Relaxed structures: amorphous SiO2/HfO2 with an oxide layer of 50% Ba and 50% Mo

Each slab has the added oxide between SiO2 below and HfO2 above. Learned potentials melted, quenched and relaxed it. DFT then relaxed only its middle, for up to 12 steps.

A slab (Ba4Hf24Mo4O112Si24), relaxed in r2SCAN:
168
Lattice="10.5 0 0 0 10.5 0 0 0 30" pbc="T T F"
O 4.05 3.231 5.091
O 6.595 4.036 5.163
O 1.349 4.02 5.343
O 7.47 6.649 5.354
O 6.12 1.372 5.5
O 5.039 7.69 5.509
O 3.249 5.728 5.573
Si 5.555 2.891 5.675
O 6.96 9.418 5.71
Si 2.902 4.169 5.823
O 9.084 4.483 5.762
Si 7.578 5.099 5.928
Si 6.583 7.89 5.99
O 8.576 0.774 6.182
Si 0.034 3.964 6.328
Si 3.808 7.034 6.338
Si 7.029 0.372 6.436
O 2.605 8.134 6.447
O 0.008 2.388 6.715
O 0.534 10.145 6.679
Si 9.966 0.881 6.992
O 5.448 2.96 7.282
Si 1.488 8.949 7.333
O 2.979 3.756 7.415
O 0.316 5.029 7.519
O 6.995 5.216 7.463
O 6.71 7.757 7.614
O 4.504 6.445 7.712
O 0.514 7.755 7.889
O 6.599 0.377 8.061
Si 4.164 3.02 8.239
Si 6.077 6.374 8.181
O 2.411 9.719 8.419
O 9.461 0.794 8.522
Si 0.559 6.25 8.53
O 3.743 1.508 8.647
O 4.741 9.566 9.213
Si 3.453 0.044 9.311
O 9.643 6.31 9.413
Si 6.232 10.14 9.434
O 1.772 6.094 9.597
O 4.686 3.64 9.686
O 10.304 2.997 9.756
O 6.188 6.405 9.792
Si 9.932 1.482 9.929
Ba 8.138 4.114 9.944
O 7.155 8.891 9.882
O 0.565 0.477 10.521
O 6.168 0.768 10.551
O 9.762 8.742 10.57
O 1.801 8.437 10.739
Si 9.54 7.169 10.816
Si 6.719 7.633 10.792
O 3.047 0.157 10.867
O 8.594 1.413 10.861
Si 1.749 6.848 11.074
Si 0.608 9.489 11.096
Si 4.93 3.315 11.31
O 8.064 6.946 11.405
O 6.483 2.869 11.621
O 0.253 6.587 11.718
Si 7.233 1.329 11.755
O 4.014 2.181 11.953
O 5.767 8.136 11.965
O 4.659 4.663 12.139
O 2.864 6.442 12.117
Si 3.472 0.708 12.336
O 8.676 4.669 12.544
O 0.547 9.528 12.706
O 7.056 10.483 12.693
O 4.52 10.192 13.013
Si 5.918 9.355 13.1
O 8.15 1.995 13.241
O 2.309 0.924 13.443
O 0.4 3.144 13.417
Mo 9.156 3.434 13.634
Mo 3.543 5.368 13.565
O 3.298 3.682 14.187
O 4.763 6.093 14.466
O 6.382 8.806 14.492
Mo 0.592 9.859 14.515
O 1.997 5.892 14.569
Hf 1.831 2.416 14.807
O 9.659 9.022 14.975
O 0.263 1.007 15.191
O 8.753 3.878 15.288
O 1.877 9.099 15.367
Ba 7.663 0.424 15.682
Ba 7.84 6.993 15.659
O 1.081 3.848 16.026
Si 1.268 5.5 16
O 10.253 5.934 16.253
O 2.916 1.722 16.386
O 4.676 10.091 16.51
O 5.828 2.006 17.03
O 2.233 6.041 17.195
Mo 4.376 1.105 17.266
O 7.924 8.992 17.299
Hf 9.567 4.059 17.374
O 8.71 2.238 17.521
O 8.038 5.326 17.7
Ba 2.627 8.702 17.912
O 0.724 4.175 18.673
O 4.037 0.519 18.963
O 3.839 3.789 19.042
Hf 2.583 5.255 19.053
O 3.825 6.92 19.135
O 9.52 0.197 19.179
O 9.486 7.289 19.212
Hf 8.243 9.006 19.169
Hf 8.133 1.794 19.422
O 8.881 3.789 19.509
Hf 8.003 5.784 19.626
O 6.93 10.48 19.745
O 6.861 7.583 19.783
O 6.326 2.317 20.174
O 1.254 9.035 20.281
O 6.283 5.244 20.456
O 1.124 2.033 20.554
Hf 0.1 3.755 20.636
O 1.289 5.662 20.605
Hf 5.187 0.398 20.702
Hf 4.956 3.687 20.685
Hf 5.082 7.078 20.657
Hf 0.23 0.277 20.773
Hf 0.18 7.392 20.811
O 4.437 9.025 21.095
O 9.178 1.905 21.195
O 3.89 5.446 21.247
O 9.272 5.6 21.238
O 9.302 9.002 21.248
O 4.026 1.947 21.3
O 5.206 0.25 22.863
O 10.455 0.251 22.856
O 5.203 3.746 22.864
O 10.453 3.748 22.859
O 5.201 7.245 22.857
O 10.45 7.246 22.852
O 2.67 7.247 23.047
O 7.921 7.246 23.046
O 2.676 0.249 23.057
O 7.923 0.246 23.054
O 2.673 3.747 23.058
O 7.922 3.745 23.056
Hf 3.79 1.999 23.348
Hf 9.039 1.996 23.341
Hf 3.787 5.499 23.341
Hf 9.037 5.497 23.335
Hf 3.787 8.996 23.339
Hf 9.037 8.996 23.333
Hf 1.2 0.246 24.444
Hf 6.452 0.244 24.448
Hf 1.198 3.747 24.447
Hf 6.451 3.745 24.449
Hf 1.198 7.247 24.439
Hf 6.45 7.244 24.441
O 5.153 1.999 24.827
O 10.401 1.999 24.819
O 5.151 5.5 24.819
O 10.4 5.502 24.814
O 5.153 8.995 24.814
O 10.402 8.998 24.809
O 2.344 1.997 24.871
O 7.596 1.993 24.867
O 2.343 5.5 24.865
O 7.595 5.497 24.863
O 2.345 8.994 24.864
O 7.596 8.992 24.864

A slab (Ba4Hf24Mo4O112Si24), relaxed in r2SCAN:
168
Lattice="10.5 0 0 0 10.5 0 0 0 30" pbc="T T F"
O 5.556 5.339 5.119
O 2.915 6.08 5.146
O 4.749 7.971 5.24
O 3.831 10.454 5.159
O 6.627 9.704 5.263
O 1.243 9.675 5.394
Si 4.431 6.442 5.625
O 7.293 3.114 5.671
O 9.223 9.119 5.661
Si 5.069 9.499 5.698
O 1.045 4.351 5.78
O 0.517 7.113 5.778
Si 2.395 0.167 5.957
O 1.891 1.73 6.012
Si 1.555 5.878 6.036
O 9.864 2.401 6.083
Si 6.113 4.17 6.118
Si 0.204 8.68 6.17
Si 7.862 9.688 6.339
Si 0.844 2.901 6.516
Si 8.362 2.306 6.649
O 4.822 3.277 6.59
O 8.015 0.734 6.828
O 4.457 6.346 7.239
O 5.171 9.845 7.298
O 2.683 10.059 7.444
O 6.718 4.893 7.457
O 1.917 5.953 7.617
O 7.599 8.615 7.554
O 0.293 8.938 7.777
O 8.348 3.036 8.12
O 0.941 3.118 8.13
Si 4.509 2.993 8.17
Si 3.371 5.82 8.302
Si 4.021 10.445 8.279
O 3.85 1.557 8.369
Si 7.117 3.914 8.7
O 3.652 4.265 8.719
O 5.905 2.877 8.967
Si 7.351 8.3 9.137
Si 0.574 8.932 9.372
O 3.371 6.812 9.541
O 6.185 7.2 9.491
Si 0.765 3.182 9.727
O 4.383 9.857 9.717
O 8.644 7.563 9.845
O 0.686 7.393 9.865
O 7.173 4.797 10.044
O 1.935 9.551 9.985
O 10.005 10.014 9.979
O 10.007 2.238 10.109
O 7.107 9.619 10.061
O 0.516 4.722 10.177
O 2.029 2.533 10.54
Si 6.347 6.062 10.669
Si 9.901 0.847 10.923
Si 0.723 6.154 10.902
Si 3.281 9.617 10.866
Si 3.541 6.726 11.142
O 4.881 5.826 11.352
Si 8.669 7.34 11.483
O 8.442 0.815 11.608
Si 7.535 9.974 11.596
O 2.15 6.097 11.703
O 3.642 8.262 11.681
O 3.177 0.412 11.823
Si 2.064 1.596 11.879
O 9.982 6.492 11.91
O 7.311 6.551 11.868
O 0.605 0.878 12.02
O 8.53 8.792 12.184
O 6.244 10.156 12.54
O 2.415 2.534 13.13
Mo 5.871 9.847 14.4
O 5.5 8.202 14.67
Mo 2.41 3.161 14.921
O 4.554 0.305 15.039
O 1.702 4.734 14.966
O 7.294 10.301 15.338
O 3.987 3.215 15.588
O 5.382 5.706 15.572
O 1.404 2.044 15.861
Ba 6.394 2.278 16.538
O 8.874 2.61 16.495
Ba 10.286 5.793 16.651
O 7.816 6.61 16.662
Mo 6.151 6.081 17.034
Ba 2.62 9.378 17.355
Hf 10.452 2.255 17.472
Ba 8.694 9.218 17.53
O 0.48 0.383 17.939
O 0.765 3.989 17.935
O 6.054 4.455 17.894
O 5.4 7.49 17.867
O 0.66 7.781 17.861
O 6.161 0.42 18.335
O 9.802 2.285 19.501
O 4.612 2.245 19.594
O 9.872 5.846 19.602
O 7.39 8.876 19.629
O 2.018 9.395 19.749
O 1.819 2.299 19.802
O 7.031 2.419 19.794
O 1.897 5.838 19.793
O 4.632 5.871 19.808
O 7.122 5.903 19.781
O 9.948 9.313 19.819
Hf 0.602 7.539 19.914
O 4.8 9.518 19.857
Mo 5.704 0.786 19.993
Hf 0.638 4.17 19.971
Hf 5.841 4.214 20.04
Hf 0.555 0.539 20.066
Hf 5.822 7.602 20.072
Hf 8.476 2.377 21.208
Hf 8.505 5.844 21.242
Hf 3.146 2.377 21.282
Hf 3.228 5.872 21.285
Hf 8.49 9.225 21.256
Hf 3.255 9.367 21.329
O 4.342 4.033 21.436
O 9.605 4.053 21.392
O 6.938 0.505 21.451
O 9.506 0.632 21.465
O 4.342 0.695 21.491
O 9.624 7.526 21.488
O 4.355 7.646 21.519
O 1.803 0.561 21.749
O 1.823 4.098 21.719
O 7.073 4.136 21.707
O 1.837 7.63 21.688
O 7.056 7.583 21.772
O 2.933 2.343 23.385
O 8.183 2.343 23.383
O 2.934 5.844 23.387
O 8.184 5.845 23.385
O 2.937 9.338 23.39
O 8.185 9.341 23.386
O 0.406 2.342 23.578
O 5.657 2.351 23.579
O 0.407 5.846 23.581
O 5.655 5.854 23.581
O 0.408 9.343 23.581
O 5.657 9.349 23.581
Hf 1.522 0.594 23.868
Hf 6.772 0.599 23.867
Hf 1.522 4.095 23.868
Hf 6.771 4.102 23.867
Hf 1.526 7.595 23.873
Hf 6.774 7.6 23.869
Hf 4.186 2.35 24.969
Hf 9.434 2.343 24.968
Hf 9.437 5.844 24.97
Hf 4.186 5.85 24.973
Hf 4.189 9.347 24.974
Hf 9.438 9.343 24.97
O 2.891 0.6 25.343
O 8.139 0.597 25.342
O 2.89 4.1 25.343
O 8.14 4.098 25.341
O 2.895 7.594 25.348
O 8.145 7.595 25.343
O 0.082 0.593 25.392
O 5.332 0.601 25.392
O 0.081 4.092 25.391
O 5.333 4.101 25.393
O 0.086 7.595 25.398
O 5.338 7.602 25.4

A slab (Ba4Hf24Mo4O112Si24), relaxed in r2SCAN:
168
Lattice="10.5 0 0 0 10.5 0 0 0 30" pbc="T T F"
O 7.792 6.409 5.157
O 9.318 0.576 5.27
O 4.4 3.028 5.347
O 6.5 4.325 5.31
O 5.131 6.697 5.265
O 0.735 9.336 5.294
O 9.634 3.344 5.441
O 1.735 3.892 5.532
O 7.236 1.981 5.595
O 10.344 5.91 5.648
O 2.828 7.731 5.554
Si 6.416 5.857 5.731
Si 8.843 1.992 5.93
Si 5.953 2.95 5.912
O 9.013 8.357 5.91
Si 9.833 9.723 6.006
Si 0.259 4.372 6.051
Si 9.035 6.769 6.112
Si 2.049 9.017 6.152
Si 3.193 3.701 6.26
O 2.794 10.474 6.259
Si 3.943 6.858 6.367
O 3.531 5.275 6.741
O 3.059 2.506 7.382
O 6.294 5.914 7.361
O 9.304 1.963 7.499
O 5.747 2.725 7.5
Si 2.815 0.906 7.612
O 4.352 7.884 7.604
O 1.593 8.544 7.634
O 9.842 10.011 7.607
O 0.318 4.396 7.678
O 8.743 6.346 7.685
Si 10.226 0.905 8.333
O 1.346 0.961 8.303
O 3.918 0.04 8.497
Si 7.461 5.685 8.463
O 7.516 4.09 8.78
Si 4.276 8.963 8.826
Si 6.227 3.11 8.979
O 1.579 6.35 9.005
Si 0.682 5.001 9.134
Si 1.692 7.95 9.117
O 5.678 8.908 9.586
O 6.61 1.783 9.828
O 5.047 3.86 9.815
O 7.133 6.418 9.848
O 3.113 8.359 9.777
O 9.753 1.002 9.866
O 1.465 3.888 10.004
O 9.901 5.484 10.039
O 0.588 8.676 10.048
O 8.008 9.587 10.49
Si 6.502 9.16 10.938
Si 8.969 0.257 11.039
Si 6.472 1.475 11.431
Si 4.854 4.014 11.438
Si 6.946 6.291 11.456
Si 1.702 3.756 11.632
Si 9.905 5.819 11.639
Si 0.438 8.738 11.655
O 5.871 10.48 11.68
O 3.302 4.196 11.841
O 8.07 1.338 11.909
O 5.725 5.319 11.874
O 6.585 7.832 11.877
O 5.585 2.663 12.074
O 8.332 5.678 12.098
O 10.251 7.348 12.056
O 10.036 10.05 12.054
O 1.391 2.39 12.33
O 0.572 4.867 12.272
O 1.868 8.923 12.406
Ba 10.215 1.893 14.034
Mo 2.345 9.183 14.197
O 3.495 10.433 14.389
O 5.718 4.125 14.774
O 2.95 7.703 14.842
O 10.355 7.053 14.923
O 0.785 9.698 14.929
O 6.675 0.832 15.108
O 8.112 8.838 15.133
O 8.464 3.612 15.328
O 7.467 6.355 15.593
Mo 7.047 4.557 15.749
Mo 9.158 7.241 16.112
Mo 7.574 10.246 16.085
O 1.211 1.638 16.214
O 9.097 0.639 16.532
Ba 3.872 1.79 16.567
Ba 2.015 6.313 16.91
Hf 0.68 10.45 16.92
O 9.586 5.909 17.154
O 9.767 8.605 17.229
O 2.46 9.565 17.22
O 6.428 9.602 17.284
O 6.567 4.135 17.419
O 2.942 4.128 17.508
Ba 9.731 3.344 18.064
O 0.626 10.234 18.964
O 4.506 10.397 19.017
O 7.721 2.088 19.065
O 1.29 2.181 19.066
O 7.85 7.587 19.109
O 1.155 7.705 19.122
O 4.398 7.819 19.064
O 4.537 2.686 19.228
Hf 2.784 9.179 19.197
O 8.072 10.041 19.244
Hf 2.563 3.677 19.379
O 0.861 4.918 19.396
Hf 6.217 9.152 19.367
Hf 6.476 3.571 19.488
Hf 9.653 8.806 19.493
O 8.237 4.651 19.815
O 5.896 5.349 20.343
O 3.01 5.302 20.583
Hf 7.783 6.332 20.631
Hf 1.176 6.397 20.643
Hf 8.072 0.998 20.721
Hf 0.882 1.073 20.699
Hf 4.449 1.189 20.663
Hf 4.452 6.66 20.734
O 2.673 10.477 20.73
O 6.188 10.487 20.88
O 9.731 7.31 20.996
O 9.78 10.168 21.034
O 9.73 2.28 21.135
O 6.203 7.805 21.134
O 2.734 2.47 21.198
O 6.26 2.5 21.206
O 2.718 7.801 21.159
O 0.978 1.278 22.823
O 4.476 1.279 22.823
O 7.977 1.28 22.825
O 0.978 6.53 22.815
O 4.479 6.531 22.815
O 7.98 6.531 22.817
O 0.979 3.805 23.013
O 4.475 3.805 23.011
O 7.977 3.807 23.013
O 0.978 9.057 23.013
O 4.483 9.058 23.012
O 7.981 9.06 23.009
Hf 2.726 2.688 23.305
Hf 6.226 2.691 23.303
Hf 9.727 2.69 23.304
Hf 2.73 7.942 23.296
Hf 6.231 7.942 23.296
Hf 9.729 7.942 23.299
Hf 0.979 0.025 24.407
Hf 4.481 0.026 24.406
Hf 7.98 0.026 24.407
Hf 0.979 5.278 24.401
Hf 4.477 5.278 24.399
Hf 7.978 5.279 24.401
O 2.726 1.319 24.781
O 6.224 1.323 24.779
O 9.73 1.321 24.779
O 2.729 4.129 24.83
O 6.226 4.133 24.825
O 9.727 4.131 24.828
O 2.727 6.571 24.768
O 6.228 6.574 24.77
O 9.731 6.572 24.773
O 2.731 9.376 24.826
O 6.233 9.379 24.828
O 9.727 9.377 24.831

A slab (Ba4Hf24Mo4O112Si24), relaxed in r2SCAN:
168
Lattice="10.5 0 0 0 10.5 0 0 0 30" pbc="T T F"
O 3.676 7.601 5.086
O 3.082 10.198 5.22
O 5.307 5.463 5.301
O 2.122 2.226 5.383
O 2.661 4.949 5.376
O 0.123 4.007 5.578
O 5.762 9.239 5.593
Si 3.829 6.07 5.683
O 0.396 0.261 5.811
O 7.866 4.524 5.835
O 7.292 7.121 5.826
Si 4.127 9.036 5.765
O 8.884 2.026 5.936
Si 1.704 3.715 5.939
O 8.358 9.813 5.89
Si 1.979 0.696 5.958
Si 6.698 5.622 6.182
Si 9.169 3.607 6.26
Si 7.172 8.71 6.259
Si 9.377 0.523 6.388
O 3.804 6.419 7.266
O 4.008 9.13 7.382
O 1.901 3.538 7.542
O 2.336 0.606 7.553
O 6.119 5.39 7.734
O 9.402 3.874 7.845
O 7.287 8.563 7.893
O 9.405 0.626 8.015
O 8.967 6.445 8.129
Si 3.455 10.267 8.377
Si 4.685 5.792 8.457
Si 9.754 5.168 8.75
O 0.86 5.498 8.802
Si 8.414 7.812 8.803
O 4.608 0.813 8.9
Si 2.025 4.348 8.91
O 9.726 8.746 9.024
O 3.61 4.698 9.063
Si 9.646 10.329 9.384
O 2.796 9.465 9.607
O 4.992 6.59 9.846
O 0.464 0.341 10.159
O 1.564 3.46 10.16
O 9.185 4.895 10.209
O 7.707 7.472 10.174
Si 4.78 1.158 10.53
O 8.44 10.445 10.479
O 6.154 1.857 10.974
O 3.558 2.087 11.013
Si 3.236 9.328 11.153
O 4.577 10.219 11.318
Si 4.66 6.808 11.437
Si 2.242 2.882 11.503
O 3.354 7.767 11.542
Si 0.816 0.376 11.748
Si 7.428 7.387 11.733
Si 8.937 4.697 11.791
O 8.172 3.265 11.96
O 5.886 7.665 12.044
O 2.001 9.817 12.076
Si 8.532 10.152 12.081
O 1.208 1.847 12.181
O 7.782 5.886 12.21
Si 6.99 2.205 12.368
O 4.478 5.567 12.44
O 8.255 8.588 12.442
O 2.508 4.021 12.559
O 10.068 10.3 12.588
O 10.157 5.04 12.701
O 7.61 0.718 12.823
Ba 0.535 7.286 13.285
Si 3.346 5.002 13.527
O 6.226 2.702 13.641
O 2.464 6.092 14.254
O 4.119 4.082 14.644
Ba 7.056 4.905 14.656
O 9.061 7.409 15.03
O 1.813 2.485 15.238
O 4.259 1.116 15.356
O 8.817 2.897 15.454
Mo 3.449 2.608 15.658
Ba 6.871 0.933 15.774
O 5.38 6.284 15.992
O 5.688 9.03 16.094
O 8.972 9.838 16.239
Mo 9.029 8.161 16.617
O 8.943 5.299 16.678
Mo 9 3.597 17.061
Ba 1.819 5.516 17.08
Mo 5.352 7.636 17.072
O 3.587 3.082 17.367
O 0.097 7.82 17.404
O 7.321 2.923 17.525
O 0.183 3.171 17.536
O 3.613 7.834 17.462
O 7.429 7.784 17.477
O 5.542 6.821 18.935
O 5.447 1.53 19.23
O 1.97 1.594 19.32
O 8.987 1.594 19.31
O 1.984 4.118 19.343
O 8.938 4.081 19.26
O 1.91 6.779 19.289
O 5.452 9.226 19.287
O 8.962 9.283 19.305
O 5.442 4.04 19.381
O 8.996 6.804 19.403
O 1.946 9.277 19.403
Hf 3.728 2.736 19.6
Hf 7.152 2.72 19.634
Hf 3.62 8.062 19.619
Hf 0.258 2.706 19.655
Hf 0.206 7.989 19.693
Hf 7.283 7.981 19.674
Hf 5.455 0.137 20.793
Hf 1.972 0.185 20.847
Hf 8.965 0.166 20.814
Hf 5.457 5.36 20.845
Hf 8.967 5.378 20.846
Hf 1.972 5.407 20.873
O 3.78 6.54 20.957
O 7.139 6.51 21.045
O 7.189 1.246 21.061
O 0.218 1.261 21.115
O 3.74 1.284 21.068
O 0.233 6.522 21.142
O 0.196 3.997 21.269
O 3.703 3.997 21.295
O 7.234 3.993 21.285
O 7.215 9.242 21.277
O 0.178 9.251 21.3
O 3.727 9.262 21.284
O 1.963 5.143 22.97
O 5.465 5.146 22.972
O 8.954 5.144 22.974
O 1.961 10.392 22.965
O 5.461 10.394 22.96
O 8.952 10.393 22.962
O 1.966 2.614 23.159
O 5.462 2.617 23.164
O 8.96 2.618 23.162
O 1.964 7.864 23.161
O 5.467 7.864 23.164
O 8.963 7.864 23.161
Hf 0.213 8.979 23.447
Hf 3.716 8.978 23.445
Hf 7.213 8.98 23.445
Hf 0.214 3.731 23.451
Hf 3.714 3.731 23.452
Hf 7.212 3.734 23.455
Hf 1.963 1.142 24.549
Hf 5.462 1.14 24.548
Hf 8.96 1.143 24.547
Hf 1.964 6.394 24.553
Hf 5.465 6.393 24.558
Hf 8.963 6.394 24.557
O 0.215 5.097 24.925
O 3.714 5.096 24.927
O 7.211 5.097 24.936
O 0.206 10.346 24.918
O 3.715 10.344 24.918
O 7.208 10.347 24.919
O 0.214 2.287 24.971
O 3.711 2.286 24.978
O 7.211 2.289 24.978
O 0.214 7.54 24.976
O 3.714 7.539 24.976
O 7.216 7.542 24.98

A slab (Ba4Hf24Mo4O112Si24), relaxed in r2SCAN:
168
Lattice="10.5 0 0 0 10.5 0 0 0 30" pbc="T T F"
O 2.317 4.683 5.021
O 4.77 3.497 5.215
O 10.159 4.002 5.184
O 4.715 6.122 5.292
O 7.372 3.883 5.574
Si 3.841 4.795 5.614
O 1.594 2.268 5.795
Si 1.159 3.825 5.81
O 6.919 7.622 5.826
O 6.469 1.469 6.047
Si 6.066 3.047 6.098
Si 8.874 3.632 6.136
O 2.811 0.039 6.168
O 8.157 9.908 6.168
Si 5.41 7.195 6.302
O 8.982 2.022 6.429
O 4.389 8.449 6.37
O 9.612 7.793 6.582
Si 7.846 0.887 6.725
Si 8.081 8.376 6.71
Si 2.26 1.358 6.944
Si 3.17 9.232 7.061
O 3.602 4.779 7.213
O 1.856 8.238 7.228
O 1.033 4.197 7.397
O 8.996 4.578 7.458
O 5.712 3.369 7.67
Si 0.318 7.854 7.703
O 3.384 2.216 7.756
O 5.585 6.609 7.817
O 1.217 0.791 8.047
Si 4.162 3.597 8.155
O 7.768 0.681 8.31
Si 10.361 4.846 8.311
O 7.567 8.204 8.269
O 3.718 9.927 8.437
O 0.245 6.421 8.477
O 10.392 9.069 8.679
Si 6.54 7.149 9.016
Si 0.419 0.033 9.195
O 5.613 0.952 9.696
Si 7.215 1.146 9.747
O 9.97 1.245 9.664
O 4.208 4.033 9.674
O 10.135 3.999 9.663
Si 4.121 0.293 9.8
O 7.335 5.949 9.765
O 7.821 2.662 9.864
O 3.114 1.521 10.136
Si 9.413 2.677 10.245
O 5.547 7.774 10.173
O 1.279 10.07 10.491
O 7.81 0.408 11.103
O 1.674 3.604 11.158
Si 4.658 4.294 11.187
O 4.124 9.986 11.206
Si 7.362 5.407 11.33
Si 2.623 2.396 11.418
O 6.242 4.177 11.488
O 4.226 5.814 11.546
Si 5.228 7.119 11.653
O 9.511 2.35 11.842
O 8.754 5 11.872
O 4.018 3.071 12.086
Si 1.226 10.394 12.068
O 6.657 6.613 12.196
Si 8.85 0.899 12.305
O 1.944 1.302 12.429
O 10.169 10.396 12.551
Ba 0.461 4.949 12.735
O 4.533 8.057 12.746
Si 3.78 9.481 12.71
O 2.138 9.271 12.815
O 8.13 1.02 13.7
Ba 5.933 2.239 13.864
O 4.287 10.445 13.898
O 0.712 3.283 14.798
O 6.063 6.482 15.053
O 4.122 8.455 15.516
Ba 10.076 0.84 15.551
O 6.85 3.815 15.788
O 2.156 0.269 15.896
O 4.723 1.386 15.953
Mo 3.838 10.415 15.992
Mo 5.509 7.548 16.221
Mo 1.068 3.915 16.47
O 0.489 5.59 16.496
O 6.84 8.709 16.662
O 7.497 1.3 16.805
O 2.798 3.843 16.786
Mo 6.989 2.984 17.293
O 0.084 2.751 17.519
O 5.007 6.557 17.621
O 9.479 10.04 17.64
O 4.207 9.901 17.701
Hf 7.561 10.083 18.033
O 5.41 2.957 18.126
O 8.228 3.788 18.316
Ba 9.716 6.701 18.465
O 6.279 0.551 19.379
O 8.357 8.764 19.403
O 8.627 1.175 19.457
O 0.416 4.623 19.51
O 5.915 8.354 19.541
O 0.671 8.533 19.504
O 0.732 1.26 19.632
Hf 9.915 2.862 19.58
O 5.96 4.865 19.709
Hf 4.814 6.594 19.692
O 3.705 1.411 19.755
Hf 9.952 10.088 19.849
O 3.361 5.125 19.948
Hf 4.519 9.967 19.874
Hf 4.484 3.307 20.009
O 3.414 8 19.979
O 8.279 6.505 20.879
O 8.336 3.171 20.972
Hf 7.276 1.208 21.073
Hf 2.081 1.333 21.139
Hf 1.658 4.718 21.069
Hf 7.259 8.326 21.104
Hf 1.805 8.397 21.111
Hf 7.259 4.854 21.193
O 3.077 10.064 21.315
O 3.003 3.144 21.403
O 5.799 2.928 21.501
O 0.491 3.004 21.531
O 8.421 10.074 21.458
O 0.982 6.563 21.575
O 5.756 6.634 21.584
O 5.802 10.042 21.59
O 0.59 10.072 21.609
O 1.739 1.305 23.235
O 6.991 1.298 23.244
O 1.737 4.806 23.24
O 6.988 4.803 23.243
O 1.733 8.314 23.238
O 6.985 8.303 23.242
O 4.465 1.304 23.436
O 9.714 1.306 23.43
O 4.465 4.805 23.437
O 9.712 4.806 23.431
O 4.46 8.305 23.434
O 9.709 8.307 23.431
Hf 0.33 3.056 23.721
Hf 5.58 3.054 23.729
Hf 0.326 6.558 23.722
Hf 5.577 6.556 23.728
Hf 0.329 10.056 23.72
Hf 5.578 10.054 23.727
Hf 2.992 1.303 24.821
Hf 8.247 1.302 24.823
Hf 2.993 4.804 24.824
Hf 8.245 4.803 24.824
Hf 2.989 8.306 24.822
Hf 8.242 8.305 24.824
O 1.701 3.057 25.192
O 4.141 3.054 25.25
O 6.953 3.056 25.199
O 9.393 3.053 25.244
O 1.697 6.56 25.193
O 4.138 6.555 25.25
O 6.951 6.556 25.198
O 9.391 6.555 25.247
O 1.7 10.061 25.193
O 4.14 10.053 25.249
O 6.951 10.054 25.2
O 9.393 10.055 25.247
